Relaxed structures: Sr(111) on TaN-ended Ta2N(10−11) (ε-Fe2N structure)

The metal film is strained to fit the substrate, and the learned potential PET-MAD placed it. DFT then relaxed the substrate's upper half and the film's two nearest planes, with the rest of the film rigid.

The strained film alone (28 Sr atoms), relaxed in r2SCAN+rVV10:
28
Lattice="-5.2859 4.9132 0 -11.0782 -9.8264 0 0 0 32.9558" pbc="T T F"
Sr -12.638 -7.13 16.969
Sr -6.376 -4.32 16.96
Sr -10.221 -3.638 16.987
Sr -14.077 -2.938 17.008
Sr -3.965 -0.824 16.986
Sr -7.814 -0.125 16.99
Sr -5.407 3.379 16.978
Sr -10.162 -5.901 20.387
Sr -14.008 -5.207 20.396
Sr -3.903 -3.09 20.394
Sr -7.753 -2.391 20.393
Sr -11.602 -1.695 20.4
Sr -1.489 0.422 20.377
Sr -5.341 1.119 20.392
Sr -10.093 -8.187 23.869
Sr -7.683 -4.677 23.869
Sr -11.531 -3.975 23.869
Sr -5.273 -1.168 23.869
Sr -9.121 -0.466 23.869
Sr -2.863 2.342 23.869
Sr -6.711 3.044 23.869
Sr -11.855 -6.549 27.371
Sr -5.597 -3.741 27.371
Sr -9.445 -3.039 27.371
Sr -13.293 -2.338 27.371
Sr -3.187 -0.232 27.371
Sr -7.035 0.47 27.371
Sr -4.625 3.979 27.371

The substrate's slab alone (27 N and 54 Ta atoms), relaxed in r2SCAN+rVV10:
81
Lattice="-5.2859 4.9132 0 -11.0782 -9.8264 0 0 0 32.9558" pbc="T T F"
Ta -11.287 -8.196 5.5
Ta -9.356 -3.283 5.5
Ta -7.426 1.63 5.5
Ta -11.977 -2.789 5.999
Ta -4.76 -2.789 5.999
Ta -2.83 2.124 5.999
Ta -9 -5.879 6.497
Ta -7.069 -0.966 6.497
Ta -5.138 3.947 6.497
N -14.158 -5.761 6.634
N -6.941 -5.761 6.634
N -5.01 -0.848 6.634
Ta -12.063 -5.699 6.986
Ta -10.133 -0.786 6.986
Ta -2.916 -0.786 6.986
N -10.567 -7.167 7.172
N -8.636 -2.254 7.172
N -6.705 2.659 7.172
Ta -14.401 -3.817 7.468
Ta -7.184 -3.817 7.468
Ta -5.253 1.096 7.468
N -12.257 -3.701 7.834
N -5.041 -3.701 7.834
N -3.11 1.212 7.834
Ta -12.04 -8.503 8.128
Ta -10.11 -3.59 8.128
Ta -8.179 1.324 8.128
Ta -14.381 -6.654 8.697
Ta -12.45 -1.741 8.697
Ta -5.233 -1.741 8.697
Ta -10.115 -6.433 9.16
Ta -8.184 -1.52 9.16
Ta -6.253 3.393 9.16
Ta -12.456 -4.559 9.782
Ta -5.24 -4.559 9.782
Ta -3.309 0.354 9.782
N -10.319 -4.453 10.05
N -8.388 0.46 10.05
N -1.171 0.46 10.05
Ta -15.383 -4.344 10.294
Ta -8.166 -4.344 10.294
Ta -6.236 0.569 10.294
N -13.913 -5.875 10.627
N -6.697 -5.875 10.627
N -4.766 -0.962 10.627
Ta -12.463 -7.408 10.946
Ta -10.532 -2.495 10.946
Ta -3.316 -2.495 10.946
N -10.334 -7.33 11.16
N -8.403 -2.417 11.16
N -6.472 2.496 11.16
Ta -8.2 -7.184 11.402
Ta -6.269 -2.27 11.402
Ta -4.338 2.643 11.402
Ta -10.481 -5.37 11.96
Ta -8.55 -0.457 11.96
Ta -1.334 -0.457 11.96
Ta -13.594 -5.085 12.6
Ta -6.377 -5.085 12.6
Ta -4.447 -0.172 12.6
Ta -10.541 -8.178 13.153
Ta -8.611 -3.265 13.153
Ta -6.68 1.648 13.153
N -13.694 -3.153 13.431
N -6.477 -3.153 13.431
N -4.546 1.76 13.431
Ta -11.559 -3.15 13.544
Ta -4.342 -3.15 13.544
Ta -2.411 1.763 13.544
N -10.006 -4.62 14.004
N -8.075 0.293 14.004
N -0.858 0.293 14.004
Ta -8.513 -6.141 14.088
Ta -6.582 -1.228 14.088
Ta -4.651 3.685 14.088
Ta -11.635 -5.928 14.405
Ta -9.704 -1.015 14.405
Ta -2.488 -1.015 14.405
N -13.678 -6.245 14.549
N -11.748 -1.331 14.549
N -4.531 -1.331 14.549

The strained film alone (28 Sr atoms), relaxed in r2SCAN+rVV10:
28
Lattice="-5.2859 4.9132 0 -11.0782 -9.8264 0 0 0 32.9558" pbc="T T F"
Sr -11.377 -8.424 16.765
Sr -8.967 -4.915 16.765
Sr -12.815 -4.213 16.765
Sr -2.709 -2.107 16.766
Sr -6.557 -1.405 16.766
Sr -10.405 -0.703 16.766
Sr -4.147 2.104 16.766
Sr -8.967 -7.165 20.181
Sr -12.815 -6.463 20.181
Sr -6.557 -3.655 20.181
Sr -10.405 -2.953 20.182
Sr -4.147 -0.146 20.181
Sr -7.995 0.556 20.181
Sr -5.585 4.065 20.181
Sr -6.775 -5.862 23.665
Sr -10.623 -5.16 23.665
Sr -14.471 -4.458 23.665
Sr -4.365 -2.352 23.665
Sr -8.213 -1.651 23.665
Sr -1.955 1.157 23.665
Sr -5.803 1.859 23.665
Sr -10.947 -7.734 27.167
Sr -8.537 -4.224 27.167
Sr -12.385 -3.522 27.167
Sr -2.279 -1.417 27.167
Sr -6.127 -0.715 27.167
Sr -9.975 -0.013 27.167
Sr -3.717 2.795 27.167
